Relaxed structures: Fm-3m PbTe(110) on I-42d CuInSe2(110)

3 cells of PbTe(110) on 2 of CuInSe2(110), with [1-1-2] along [1-10]; the film is strained by +3.0% and +2.7% in the plane and −2.2% along its normal. The learned potential PET-MAD placed the film on the substrate, for up to three pairs of terminations. DFT then relaxed up to 6 Å on each side of the interface, with the rest of the substrate held and the rest of the film rigid, and the same atoms of each slab alone.

The interface (22 Cu, 22 In, 30 Pb, 44 Se and 30 Te atoms), relaxed in r2SCAN+rVV10:
148
Lattice="4.7131 6.689 0 -9.4933 6.689 0 0 0 57.6" pbc="T T F"
Se -6.941 7.616 6.914
Se 0.162 7.616 6.914
Se -2.388 4.078 7.081
Se -4.778 10.767 7.081
In -9.012 6.515 7.785
In -1.908 6.515 7.785
Cu -6.826 9.763 7.802
Cu 0.277 9.763 7.802
Cu -6.184 6.815 9.023
Cu 0.919 6.815 9.023
Se -5.91 4.343 9.126
Se 1.193 4.343 9.126
In -1.187 3.265 9.228
In -3.577 9.954 9.228
Se -3.761 7.378 9.358
Se 3.342 7.378 9.358
Se -7.209 7.451 11.127
Se -0.106 7.451 11.127
Cu -2.399 6.683 11.234
Cu 4.705 6.683 11.234
In -4.744 3.377 11.25
In 2.359 3.377 11.25
Se -2.302 4.273 11.384
Se -4.692 10.962 11.384
Se -1.115 0.937 13.175
Se -3.506 7.626 13.175
Cu -1.195 3.345 13.298
In -5.942 6.689 13.298
In 1.161 6.689 13.298
Cu -3.585 10.034 13.298
Se 1.099 4.08 13.422
Se -1.291 10.769 13.422
Se -2.453 4.08 15.22
Se -4.843 10.769 15.22
In 0 0 15.344
Cu -4.747 3.344 15.344
Cu 2.357 3.344 15.344
In -2.39 6.689 15.344
Se -7.057 7.626 15.468
Se 0.046 7.626 15.468
Se -5.862 4.282 17.266
Se 1.241 4.282 17.266
In -1.195 3.345 17.39
Cu -5.942 6.689 17.39
Cu 1.161 6.689 17.39
In -3.585 10.034 17.39
Se -3.648 7.424 17.513
Se 3.455 7.424 17.513
Se -7.199 7.424 19.312
Se -0.096 7.424 19.312
Cu 0 0 19.436
In -4.747 3.344 19.436
In 2.357 3.344 19.436
Cu -2.39 6.689 19.436
Se -2.31 4.282 19.559
Se -4.701 10.971 19.559
Se -1.115 0.937 21.358
Se -3.506 7.626 21.358
Cu -1.195 3.345 21.481
In -5.942 6.689 21.481
In 1.161 6.689 21.481
Cu -3.585 10.034 21.481
Se 1.099 4.08 21.605
Se -1.291 10.769 21.605
Se -4.893 10.789 23.306
Se -2.48 4.082 23.37
In -2.392 6.681 23.523
In 4.697 6.698 23.531
Cu -7.151 9.992 23.523
Cu -0.063 10.047 23.569
Se -7.063 7.597 23.683
Se 0.048 7.63 23.663
In -3.608 10.034 25.427
In -1.183 3.419 25.529
Se 1.276 4.238 25.46
Se -5.883 4.288 25.507
Cu 1.189 6.632 25.552
Se -3.748 7.434 25.648
Cu -6.105 6.688 25.721
Se 3.462 7.492 25.703
Cu -2.093 6.517 27.021
Cu -9.014 6.633 27.078
Se 0.018 7.371 27.53
Se -4.755 11.042 27.485
In 0.058 9.954 27.589
In 2.3 3.362 27.726
Se -2.266 4.281 27.704
Se -6.958 7.434 27.84
Te 0.606 3.802 29.989
Pb -4.841 6.991 30.199
Pb -9.274 6.683 30.276
Te -4.927 3.829 30.382
Pb 0.124 6.853 30.401
Te -4.631 10.317 30.675
Te -7.018 7.069 32.409
Pb 2.471 3.676 32.488
Te -2.384 6.988 32.504
Te 2.569 7.116 32.488
Pb -2.428 3.663 32.585
Pb -2.4 10.215 32.625
Pb 0.109 0.355 34.833
Te -4.638 3.7 34.833
Te 0.098 3.7 34.833
Pb -4.649 7.044 34.833
Pb 0.086 7.044 34.833
Te -4.66 10.389 34.833
Pb -2.27 3.7 37.082
Pb 2.465 3.7 37.082
Te -7.017 7.044 37.082
Te -2.281 7.044 37.082
Te 2.454 7.044 37.082
Pb -2.293 10.389 37.082
Pb 0.109 0.355 39.332
Te -4.638 3.7 39.332
Te 0.098 3.7 39.332
Pb -4.649 7.044 39.332
Pb 0.086 7.044 39.332
Te -4.66 10.389 39.332
Pb -2.27 3.7 41.581
Pb 2.465 3.7 41.581
Te -7.017 7.044 41.581
Te -2.281 7.044 41.581
Te 2.454 7.044 41.581
Pb -2.293 10.389 41.581
Pb 0.109 0.355 43.83
Te -4.638 3.7 43.83
Te 0.098 3.7 43.83
Pb -4.649 7.044 43.83
Pb 0.086 7.044 43.83
Te -4.66 10.389 43.83
Pb -2.27 3.7 46.079
Pb 2.465 3.7 46.079
Te -7.017 7.044 46.079
Te -2.281 7.044 46.079
Te 2.454 7.044 46.079
Pb -2.293 10.389 46.079
Te -4.645 3.655 48.487
Te 0.091 3.655 48.487
Te -4.667 10.344 48.487
Pb 0.104 0.349 48.559
Pb -4.654 7.038 48.559
Pb 0.082 7.038 48.559
Pb -2.278 3.921 50.476
Pb 2.458 3.921 50.476
Pb -2.3 10.61 50.476
Te -7.02 6.918 50.618
Te -2.284 6.918 50.618
Te 2.451 6.918 50.618

The strained slab of Fm-3m PbTe(110) alone (30 Pb and 30 Te atoms), relaxed in r2SCAN+rVV10:
60
Lattice="4.7131 6.689 0 -9.4933 6.689 0 0 0 33.6" pbc="T T F"
Te -4.635 3.579 6.665
Te 0.1 3.58 6.665
Te -4.658 10.268 6.665
Pb 0.105 0.61 6.832
Pb -4.653 7.298 6.831
Pb 0.083 7.297 6.831
Pb -2.272 3.685 8.725
Pb 2.464 3.685 8.725
Pb -2.294 10.374 8.725
Te -7.018 6.966 8.819
Te -2.283 6.966 8.819
Te 2.454 6.966 8.819
Pb 0.11 0.33 11.182
Te -4.637 3.675 11.182
Te 0.098 3.675 11.182
Pb -4.648 7.019 11.182
Pb 0.087 7.019 11.182
Te -4.66 10.364 11.182
Pb -2.269 3.675 13.431
Pb 2.466 3.675 13.431
Te -7.016 7.019 13.431
Te -2.281 7.019 13.431
Te 2.455 7.019 13.431
Pb -2.292 10.364 13.431
Pb 0.11 0.33 15.681
Te -4.637 3.675 15.681
Te 0.098 3.675 15.681
Pb -4.648 7.019 15.681
Pb 0.087 7.019 15.681
Te -4.66 10.364 15.681
Pb -2.269 3.675 17.93
Pb 2.466 3.675 17.93
Te -7.016 7.019 17.93
Te -2.281 7.019 17.93
Te 2.455 7.019 17.93
Pb -2.292 10.364 17.93
Pb 0.11 0.33 20.179
Te -4.637 3.675 20.179
Te 0.098 3.675 20.179
Pb -4.648 7.019 20.179
Pb 0.087 7.019 20.179
Te -4.66 10.364 20.179
Pb -2.269 3.675 22.429
Pb 2.466 3.675 22.429
Te -7.016 7.019 22.429
Te -2.281 7.019 22.429
Te 2.455 7.019 22.429
Pb -2.292 10.364 22.429
Te -4.644 3.63 24.837
Te 0.092 3.63 24.837
Te -4.666 10.319 24.837
Pb 0.105 0.325 24.908
Pb -4.653 7.013 24.908
Pb 0.083 7.013 24.908
Pb -2.277 3.896 26.826
Pb 2.459 3.896 26.826
Pb -2.299 10.585 26.826
Te -7.019 6.893 26.967
Te -2.283 6.893 26.967
Te 2.452 6.893 26.967
